Relaxed structures: Pmmn Cu3Al(100) on I4/mcm TiSb2(101)

4 cells of Cu3Al(100) on 3 of TiSb2(101), with [001] along [10-1]; the film is strained by −1.7% and −1.8% in the plane and +1.0% along its normal. The learned potential PET-MAD placed the film on the substrate, for up to three pairs of terminations. DFT then relaxed up to 6 Å on each side of the interface, with the rest of the substrate held and the rest of the film rigid, and the same atoms of each slab alone.

The strained slab of Pmmn Cu3Al(100) alone (24 Al and 72 Cu atoms), relaxed in r2SCAN+rVV10:
96
Lattice="7.0479 5.327 0 -9.5634 5.327 0 0 0 24" pbc="T T F"
Al 1.156 1.744 6.625
Al -5.388 3.076 6.625
Al 4.68 4.407 6.625
Al -1.864 5.739 6.625
Cu -1.354 1.418 6.744
Cu -2.864 3.413 6.739
Cu -0.347 3.748 6.74
Cu 2.17 4.082 6.743
Cu -6.891 5.08 6.74
Cu -4.373 5.414 6.744
Cu 0.66 6.076 6.739
Cu 3.177 6.412 6.74
Cu -5.884 7.408 6.739
Cu -3.367 7.743 6.74
Cu -0.85 8.077 6.743
Cu -2.36 10.071 6.739
Cu -4.033 2.568 8.833
Al -1.515 2.89 8.838
Cu 1.014 3.214 8.831
Cu -5.529 4.546 8.831
Cu -0.509 5.232 8.833
Al 2.009 5.554 8.838
Cu 4.538 5.878 8.832
Cu -7.052 6.563 8.833
Al -4.535 6.885 8.838
Cu -2.005 7.21 8.831
Cu -3.529 9.227 8.832
Al -1.011 9.549 8.838
Cu 0.002 0.896 8.857
Cu 3.526 3.559 8.857
Cu -3.018 4.891 8.857
Cu 0.506 7.555 8.857
Cu -1.371 1.437 10.942
Cu -2.867 3.429 10.944
Cu -0.342 3.772 10.94
Cu 2.153 4.1 10.942
Cu -6.886 5.104 10.94
Cu -4.39 5.432 10.942
Cu 0.657 6.092 10.943
Cu 3.181 6.436 10.94
Cu -5.886 7.424 10.944
Cu -3.362 7.768 10.94
Cu -0.866 8.095 10.942
Cu -2.363 10.087 10.943
Al 1.159 1.768 10.958
Al -5.385 3.1 10.958
Al 4.683 4.432 10.958
Al -1.861 5.764 10.959
Cu 0.005 0.884 13.047
Cu -4.02 2.553 13.047
Al -1.51 2.88 13.048
Cu 1.017 3.217 13.048
Cu 3.529 3.547 13.047
Cu -5.527 4.549 13.048
Cu -3.015 4.879 13.047
Cu -0.496 5.216 13.047
Al 2.014 5.543 13.048
Cu 4.541 5.88 13.048
Cu -7.04 6.548 13.047
Al -4.529 6.875 13.048
Cu -2.003 7.212 13.048
Cu 0.509 7.543 13.047
Cu -3.516 9.211 13.047
Al -1.006 9.539 13.048
Cu -1.356 1.435 15.137
Al 1.168 1.766 15.144
Al -5.376 3.098 15.144
Cu -2.857 3.418 15.138
Cu -0.349 3.756 15.134
Cu 2.168 4.099 15.137
Al 4.692 4.43 15.144
Cu -6.893 5.088 15.134
Cu -4.376 5.431 15.137
Al -1.852 5.761 15.144
Cu 0.667 6.082 15.138
Cu 3.175 6.42 15.134
Cu -5.876 7.414 15.138
Cu -3.369 7.752 15.134
Cu -0.852 8.094 15.137
Cu -2.352 10.077 15.138
Cu 0.007 0.882 17.232
Cu -4.023 2.546 17.238
Cu 1.015 3.211 17.239
Cu 3.531 3.546 17.232
Cu -5.529 4.542 17.239
Cu -3.013 4.877 17.232
Cu -0.499 5.21 17.238
Cu 4.538 5.874 17.239
Cu -7.043 6.542 17.238
Cu -2.005 7.206 17.239
Cu 0.511 7.541 17.232
Cu -3.519 9.205 17.238
Al -1.504 2.88 17.338
Al 2.02 5.544 17.338
Al -4.523 6.876 17.338
Al -0.999 9.539 17.338
